Relaxed point defects in WNiB (C2/m)

Each is one defect in a periodic cell, named by the atoms that it adds and removes. Nearby atoms may have rearranged, and its site needn't be the most stable one. Unless it was free, the lattice is the bulk crystal's, which may come from another functional.

One interstitial H atom (B6HNi6W6), relaxed in r2SCAN with the lattice free:
19
Lattice="0 9.6827 0 -3.3879 -9.6827 4.711 0.7488 -14.524 4.6707" pbc="T T T"
Ni -0.5 -4.833 2.729
Ni -0.454 -1.634 2.749
Ni -0.505 1.631 2.739
B 0.219 -9.672 3.875
W -2.199 -6.442 3.905
B 0.214 -6.449 3.872
W -2.211 -3.235 3.91
B 0.22 -3.21 3.862
W -2.213 0.035 3.948
W -0.471 -14.489 5.376
W -0.485 -11.284 5.419
W -0.474 -8.077 5.414
B -2.903 -4.831 5.449
B -2.899 -11.29 5.452
B -2.904 -8.052 5.462
Ni -2.23 -16.158 6.576
Ni -2.179 -12.893 6.585
Ni -2.184 -9.674 6.596
H -0.968 -15.239 6.998
